Relaxed structures from a DFT study of these cases:
- V (Im-3m)
- pseudomorphic V on Ir(100)

They can include metastable forms and reference structures, such as a clean host or a free molecule. Learned potentials proposed many of the starting structures, and made any amorphous part.

Whole layers (Ir9V, net moment 2.6 μB), relaxed in r2SCAN+rVV10 with the first 2 atoms held:
10
Lattice="2.7111 0 0 0 2.7111 0 0 0 37.3" pbc="T T F"
Ir 0 0 2
Ir 1.355 1.355 3.917
Ir 0 0 5.829
Ir 1.355 1.355 7.758
Ir 0 0 9.667
Ir 1.355 1.355 11.586
Ir 0 0 13.514
Ir 1.355 1.355 15.388
Ir 0 0 17.418
V 1.355 1.355 19.118

Whole layers (Ir9V, net moment 0.1 μB), relaxed in PBEsol with the first 2 atoms held:
10
Lattice="2.7085 0 0 0 2.7085 0 0 0 37.2649" pbc="T T F"
Ir 0 0 1.998
Ir 1.354 1.354 3.913
Ir 0 0 5.822
Ir 1.355 1.355 7.748
Ir 0 0 9.657
Ir 1.355 1.355 11.573
Ir 0.001 0.001 13.498
Ir 1.355 1.355 15.374
Ir 0.001 0.001 17.374
V 1.356 1.356 19.097

Whole layers (Ir9V, net moment 0.2 μB), relaxed in rev-vdW-DF2 with the first 2 atoms held:
10
Lattice="2.7288 0 0 0 2.7288 0 0 0 37.5443" pbc="T T F"
Ir 0 0 2.013
Ir 1.364 1.364 3.943
Ir 0 0 5.866
Ir 1.364 1.364 7.806
Ir 0 0 9.729
Ir 1.364 1.364 11.659
Ir 0 0 13.6
Ir 1.364 1.364 15.488
Ir 0 0 17.51
V 1.364 1.364 19.24

Whole layers (Ir9V, net moment 2.2 μB), relaxed in RPBE with the first 2 atoms held:
10
Lattice="2.7481 0 0 0 2.7481 0 0 0 37.8099" pbc="T T F"
Ir 0 0 2.027
Ir 1.374 1.374 3.97
Ir 0 0 5.906
Ir 1.374 1.374 7.86
Ir 0 0 9.797
Ir 1.374 1.374 11.741
Ir 0 0 13.696
Ir 1.374 1.374 15.589
Ir 0 0 17.672
V 1.374 1.374 19.352

Whole layers (Ir9V2), relaxed in PBEsol with the first 2 atoms held:
11
Lattice="2.7085 0 0 0 2.7085 0 0 0 37.2649" pbc="T T F"
Ir 0 0 1.998
Ir 1.354 1.354 3.913
Ir 0 0 5.822
Ir 1.354 1.354 7.748
Ir 2.708 2.708 9.657
Ir 1.354 1.354 11.572
Ir 2.708 2.708 13.498
Ir 1.355 1.355 15.382
Ir 2.703 2.703 17.354
V 1.367 1.367 19.159
V 0.224 0.224 20.904

Whole layers (Ir9V2), relaxed in rev-vdW-DF2 with the first 2 atoms held:
11
Lattice="2.7288 0 0 0 2.7288 0 0 0 37.5443" pbc="T T F"
Ir 0 0 2.013
Ir 1.364 1.364 3.943
Ir 0 0 5.865
Ir 1.364 1.364 7.806
Ir 2.728 2.728 9.729
Ir 1.364 1.364 11.659
Ir 2.728 2.728 13.6
Ir 1.364 1.364 15.493
Ir 2.729 2.729 17.502
V 1.364 1.364 19.288
V 0 0 21.082

Whole layers (Ir9V2), relaxed in rev-vdW-DF2 with the first 2 atoms held:
11
Lattice="2.7288 0 0 0 2.7288 0 0 0 37.5443" pbc="T T F"
Ir 0 0 2.013
Ir 1.364 1.364 3.943
Ir 0 0 5.865
Ir 1.365 1.364 7.806
Ir 0.001 2.729 9.729
Ir 1.366 1.364 11.659
Ir 0.001 0 13.6
Ir 1.369 1.364 15.495
Ir 2.726 0 17.491
V 1.373 1.364 19.296
V 0.33 2.724 21.067

Whole layers (Ir9V2), relaxed in RPBE with the first 2 atoms held:
11
Lattice="2.7481 0 0 0 2.7481 0 0 0 37.8099" pbc="T T F"
Ir 0 0 2.027
Ir 1.374 1.374 3.97
Ir 0 0.001 5.906
Ir 1.374 1.376 7.861
Ir 0 0.003 9.797
Ir 1.374 1.379 11.74
Ir 0.001 0.005 13.695
Ir 1.375 1.383 15.603
Ir 2.747 2.748 17.612
V 1.374 1.39 19.444
V 0.001 0.316 21.253

Whole layers (Ir9V2, net moment 1.4 μB), relaxed in r2SCAN+rVV10 with the first 2 atoms held:
11
Lattice="2.7111 0 0 0 2.7111 0 0 0 37.3" pbc="T T F"
Ir 0 0 2
Ir 1.355 1.355 3.917
Ir 0 0 5.829
Ir 1.355 1.355 7.758
Ir 0 0 9.667
Ir 1.355 1.355 11.587
Ir 0 0 13.514
Ir 1.355 1.355 15.395
Ir 0 0 17.392
V 1.355 1.356 19.165
V 0 0.002 21.033

Whole layers (Ir9V3), relaxed in PBEsol with the first 2 atoms held:
12
Lattice="2.7085 0 0 0 2.7085 0 0 0 37.2649" pbc="T T F"
Ir 0 0 1.998
Ir 1.354 1.354 3.913
Ir 0 0 5.822
Ir 1.354 1.354 7.748
Ir 0 0 9.657
Ir 1.354 1.354 11.572
Ir 0 0 13.498
Ir 1.353 1.353 15.378
Ir 0.001 0.001 17.373
V 1.348 1.348 19.127
V 2.596 2.596 20.854
V 1.027 1.027 22.48

Whole layers (Ir9V3), relaxed in rev-vdW-DF2 with the first 2 atoms held:
12
Lattice="2.7288 0 0 0 2.7288 0 0 0 37.5443" pbc="T T F"
Ir 0 0 2.013
Ir 1.364 1.364 3.943
Ir 0 0 5.865
Ir 1.364 1.364 7.806
Ir 2.729 2.729 9.729
Ir 1.364 1.364 11.658
Ir 0 0 13.599
Ir 1.363 1.363 15.492
Ir 0 0 17.51
V 1.358 1.358 19.262
V 2.615 2.615 20.989
V 1.033 1.033 22.619

Whole layers (Ir9V3), relaxed in RPBE with the first 2 atoms held:
12
Lattice="2.7481 0 0 0 2.7481 0 0 0 37.8099" pbc="T T F"
Ir 0 0 2.027
Ir 1.374 1.374 3.97
Ir 0 0 5.906
Ir 1.374 1.374 7.861
Ir 2.748 2.748 9.797
Ir 1.373 1.373 11.74
Ir 2.748 2.748 13.696
Ir 1.373 1.373 15.599
Ir 0.001 0.001 17.633
V 1.367 1.367 19.41
V 2.662 2.662 21.227
V 1.079 1.079 22.93

Whole layers (Ir9V3, net moment 1 μB), relaxed in r2SCAN+rVV10 with the first 2 atoms held:
12
Lattice="2.7111 0 0 0 2.7111 0 0 0 37.3" pbc="T T F"
Ir 0 0 2
Ir 1.355 1.355 3.917
Ir 0 0 5.829
Ir 1.355 1.355 7.758
Ir 0 0 9.667
Ir 1.355 1.355 11.586
Ir 2.711 2.711 13.515
Ir 1.355 1.355 15.39
Ir 2.711 2.711 17.409
V 1.355 1.355 19.131
V 2.71 2.71 20.939
V 1.353 1.353 22.697

Whole layers (Ir9V), relaxed in r2SCAN+rVV10 with the first 2 atoms held:
10
Lattice="2.7111 0 0 0 2.7111 0 0 0 37.3" pbc="T T F"
Ir 0 0 2
Ir 1.355 1.355 3.917
Ir 0 0 5.828
Ir 1.355 1.355 7.756
Ir 0 0 9.671
Ir 1.355 1.355 11.59
Ir 0 0 13.493
Ir 1.355 1.355 15.434
V 0 0 17.313
Ir 1.355 1.355 18.984

Whole layers (Ir9V), relaxed in PBEsol with the first 2 atoms held:
10
Lattice="2.7085 0 0 0 2.7085 0 0 0 37.2649" pbc="T T F"
Ir 0 0 1.998
Ir 1.354 1.354 3.913
Ir 0 0 5.821
Ir 1.354 1.354 7.747
Ir 0 0 9.661
Ir 1.354 1.354 11.578
Ir 0 0 13.479
Ir 1.354 1.354 15.417
V 0 0 17.291
Ir 1.354 1.354 18.956

Whole layers (Ir9V), relaxed in rev-vdW-DF2 with the first 2 atoms held:
10
Lattice="2.7288 0 0 0 2.7288 0 0 0 37.5443" pbc="T T F"
Ir 0 0 2.013
Ir 1.364 1.364 3.943
Ir 0 0 5.864
Ir 1.364 1.364 7.803
Ir 0 0 9.73
Ir 1.364 1.364 11.661
Ir 0 0 13.574
Ir 1.364 1.364 15.533
V 0 0 17.409
Ir 1.364 1.364 19.086

Whole layers (Ir9V), relaxed in RPBE with the first 2 atoms held:
10
Lattice="2.7481 0 0 0 2.7481 0 0 0 37.8099" pbc="T T F"
Ir 0 0 2.027
Ir 1.374 1.374 3.97
Ir 0 0 5.905
Ir 1.374 1.374 7.859
Ir 0 0 9.8
Ir 1.374 1.374 11.745
Ir 0 0 13.673
Ir 1.374 1.374 15.642
V 0 0 17.547
Ir 1.374 1.374 19.238
